Relaxed structures: ZrTaIr6

In ZrTaIr6, every Ta atom was replaced by Ti, Mo or Hf. Each began in the structure of ZrTaIr6, and the atoms and the lattice relaxed within its symmetry.

ZrTiIr6 (P4/mmm), relaxed in PBEsol:
{"group": "P4/mmm", "cell": {"a": 5.507, "c": 3.869}, "sites": [["Ir", "2f", 0, 0.5, 0], ["Ir", "4k", 0.2572, 0.2572, 0.5], ["Ti", "1c", 0.5, 0.5, 0], ["Zr", "1a", 0, 0, 0]]}

ZrMoIr6 (P4/mmm), relaxed in PBEsol:
{"group": "P4/mmm", "cell": {"a": 5.512, "c": 3.878}, "sites": [["Ir", "2f", 0, 0.5, 0], ["Ir", "4k", 0.2578, 0.2578, 0.5], ["Mo", "1c", 0.5, 0.5, 0], ["Zr", "1a", 0, 0, 0]]}
